Relaxed structures: Im-3m W(110) on Pnma BiF3(101)

8 cells of W(110) on 1 of BiF3(101), with [3-31] along [010]; the film is strained by +4.7% and −2.4% in the plane and −0.7% along its normal. The learned potential PET-MAD placed the film on the substrate, for up to three pairs of terminations. DFT then relaxed up to 6 Å on each side of the interface, with the rest of the substrate held and the rest of the film rigid, and the same atoms of each slab alone.

The interface (20 Bi, 60 F and 48 W atoms), relaxed in r2SCAN+rVV10:
128
Lattice="7.1461 0 0 0 8.0665 0 0 0 44.8" pbc="T T F"
F 1.78 2.912 6.737
F 1.781 6.689 7.259
F 4.015 4.95 7.573
F 6.703 4.941 7.58
Bi 1.778 0.996 8.038
Bi 1.785 4.729 8.215
F 4.056 0.294 8.263
F 6.664 0.299 8.258
Bi 5.354 6.167 8.827
F 0.455 2.583 8.976
F 3.124 2.583 8.968
Bi 5.356 1.863 9.465
F 0.456 6.144 9.703
F 3.118 6.149 9.705
F 5.356 4.353 10.139
F 1.781 0.53 10.225
F 5.359 0.016 10.689
F 1.78 4.212 10.985
F 4.082 2.35 11.404
F 6.638 2.354 11.404
Bi 1.782 6.428 11.601
Bi 1.783 2.161 12.133
F 4.071 5.926 12.142
F 6.64 5.925 12.133
F 0.486 0.199 12.614
F 3.087 0.199 12.614
Bi 5.36 3.97 12.601
Bi 5.36 7.684 13.097
F 0.486 3.77 13.331
F 3.087 3.77 13.331
F 5.36 1.964 13.902
F 1.787 6.161 14.008
F 5.36 5.673 14.406
F 1.787 1.803 14.512
F 4.059 8.064 15.083
F 6.66 8.064 15.083
Bi 1.787 4.15 15.317
F 4.059 3.569 15.8
F 6.66 3.569 15.8
Bi 1.787 7.864 15.813
Bi 5.36 1.603 16.274
F 0.486 5.898 16.286
F 3.087 5.898 16.286
Bi 5.36 5.317 16.77
F 0.486 1.403 17.004
F 3.087 1.403 17.004
F 5.36 7.664 17.575
F 1.787 3.794 17.68
F 5.36 3.306 18.079
F 1.787 7.503 18.185
F 4.059 5.697 18.756
F 6.66 5.697 18.756
Bi 1.787 1.784 18.99
F 4.059 1.202 19.473
F 6.66 1.202 19.473
Bi 1.787 5.497 19.485
F 0.508 3.501 20.013
F 3.089 3.549 19.976
Bi 5.332 7.296 19.995
Bi 5.337 2.874 20.485
F 0.503 7.148 20.725
F 3.073 7.076 20.666
F 5.359 5.318 21.304
F 2.021 1.489 21.394
F 5.317 0.944 21.655
F 1.727 5.173 21.9
F 4.02 3.399 22.529
F 6.688 3.41 22.511
Bi 1.725 7.342 22.647
Bi 1.683 3.038 23.099
F 3.87 6.545 23.143
F 6.871 6.541 23.234
F 0.622 1.158 23.445
Bi 5.238 4.939 23.688
Bi 5.547 0.32 24.859
F 2.567 1.921 24.943
F 5.086 2.908 24.949
F 0.559 3.901 24.926
F 3.18 4.613 24.924
F 1.678 6.76 24.95
W 1.515 6.844 26.94
W 2.424 1.781 26.971
W 5.19 2.805 26.969
W 0.612 3.851 27.005
W 3.33 4.825 26.966
W 5.958 5.873 27.088
W 4.109 7.796 27.148
W 7.007 0.821 27.155
W 4.661 1.31 29.213
W 0.222 2.33 29.24
W 2.893 3.313 29.174
W 5.56 4.319 29.197
W 1.098 5.33 29.204
W 3.728 6.324 29.244
W 6.461 7.337 29.226
W 1.982 0.287 29.257
W 6.9 0.795 31.435
W 2.441 1.804 31.429
W 5.114 2.812 31.428
W 0.655 3.819 31.425
W 3.327 4.824 31.428
W 6.002 5.831 31.43
W 1.533 6.842 31.435
W 4.224 7.849 31.433
W 1.989 0.288 33.647
W 4.669 1.296 33.647
W 0.202 2.305 33.647
W 2.882 3.313 33.647
W 5.562 4.321 33.647
W 1.095 5.329 33.647
W 3.775 6.338 33.647
W 6.455 7.346 33.647
W 6.901 0.792 35.863
W 2.435 1.8 35.863
W 5.114 2.809 35.863
W 0.648 3.817 35.863
W 3.328 4.825 35.863
W 6.008 5.834 35.863
W 1.541 6.842 35.863
W 4.221 7.85 35.863
W 1.985 0.289 37.989
W 4.665 1.297 37.989
W 0.199 2.306 37.989
W 2.879 3.314 37.989
W 5.558 4.322 37.989
W 1.092 5.331 37.989
W 3.772 6.339 37.989
W 6.452 7.347 37.989

The slab of Pnma BiF3(101) alone (20 Bi and 60 F atoms), relaxed in r2SCAN+rVV10:
80
Lattice="7.1461 0 0 0 8.0665 0 0 0 32" pbc="T T F"
F 1.78 2.912 6.688
F 1.781 6.689 7.21
F 4.015 4.95 7.524
F 6.703 4.941 7.531
Bi 1.778 0.996 7.989
F 4.056 0.294 8.214
F 6.664 0.299 8.209
Bi 1.785 4.729 8.166
Bi 5.354 6.167 8.778
F 0.455 2.583 8.927
F 3.124 2.583 8.919
Bi 5.356 1.863 9.416
F 0.456 6.144 9.654
F 3.118 6.149 9.656
F 5.356 4.353 10.09
F 1.781 0.53 10.176
F 5.359 0.016 10.64
F 1.78 4.212 10.936
F 4.082 2.35 11.355
F 6.638 2.354 11.355
Bi 1.782 6.428 11.551
Bi 1.783 2.161 12.084
F 4.071 5.926 12.093
F 6.64 5.925 12.084
F 0.486 0.199 12.565
F 3.087 0.199 12.565
Bi 5.36 3.97 12.552
Bi 5.36 7.684 13.048
F 0.486 3.77 13.282
F 3.087 3.77 13.282
F 5.36 1.964 13.853
F 1.787 6.161 13.959
F 5.36 5.673 14.357
F 1.787 1.803 14.463
F 4.059 8.064 15.034
F 6.66 8.064 15.034
Bi 1.787 4.15 15.268
F 4.059 3.569 15.751
F 6.66 3.569 15.751
Bi 1.787 7.864 15.764
Bi 5.36 1.603 16.225
F 0.486 5.898 16.237
F 3.087 5.898 16.237
Bi 5.36 5.317 16.721
F 0.486 1.403 16.955
F 3.087 1.403 16.955
F 5.36 7.664 17.526
F 1.787 3.794 17.631
F 5.36 3.306 18.03
F 1.787 7.503 18.136
F 4.059 5.697 18.707
F 6.66 5.697 18.707
Bi 1.787 1.784 18.941
F 4.059 1.202 19.424
F 6.66 1.202 19.424
Bi 1.787 5.497 19.436
F 0.495 3.548 19.895
F 3.078 3.549 19.897
Bi 5.361 7.308 19.891
Bi 5.359 3.044 20.425
F 0.513 7.106 20.65
F 3.061 7.108 20.646
F 5.362 5.263 21.072
F 1.789 1.375 21.356
F 5.361 0.862 21.809
F 1.781 5.104 21.881
F 4.025 3.31 22.329
F 6.692 3.31 22.328
Bi 1.787 7.61 22.571
F 4.027 6.889 23.07
F 6.697 6.888 23.077
Bi 1.78 3.317 23.204
F 0.475 1.097 23.749
F 3.101 1.095 23.745
Bi 5.356 4.732 23.813
Bi 5.358 0.387 23.993
F 3.129 4.526 24.443
F 0.441 4.523 24.452
F 5.353 2.807 24.793
F 5.353 6.542 25.284

The strained slab of Im-3m W(110) alone (48 W atoms), relaxed in r2SCAN+rVV10:
48
Lattice="7.1461 0 0 0 8.0665 0 0 0 24" pbc="T T F"
W 7.062 0.763 6.526
W 2.595 1.772 6.526
W 5.275 2.78 6.526
W 0.808 3.788 6.526
W 3.488 4.797 6.526
W 6.168 5.805 6.526
W 1.701 6.813 6.526
W 4.381 7.822 6.526
W 2.148 0.26 8.668
W 4.828 1.268 8.667
W 0.362 2.276 8.667
W 3.042 3.285 8.667
W 5.721 4.293 8.667
W 1.255 5.301 8.667
W 3.935 6.31 8.667
W 6.615 7.318 8.668
W 7.062 0.764 10.894
W 2.595 1.772 10.894
W 5.275 2.781 10.894
W 0.809 3.789 10.894
W 3.489 4.797 10.894
W 6.168 5.806 10.894
W 1.702 6.814 10.894
W 4.382 7.822 10.894
W 2.149 0.26 13.112
W 4.829 1.268 13.112
W 0.363 2.276 13.112
W 3.042 3.285 13.112
W 5.722 4.293 13.112
W 1.256 5.301 13.112
W 3.936 6.31 13.112
W 6.615 7.318 13.112
W 7.061 0.764 15.327
W 2.595 1.772 15.327
W 5.275 2.781 15.327
W 0.808 3.789 15.327
W 3.488 4.797 15.327
W 6.168 5.806 15.327
W 1.702 6.814 15.327
W 4.382 7.822 15.327
W 2.146 0.261 17.453
W 4.825 1.269 17.453
W 0.359 2.278 17.453
W 3.039 3.286 17.453
W 5.719 4.294 17.453
W 1.252 5.303 17.453
W 3.932 6.311 17.453
W 6.612 7.319 17.453
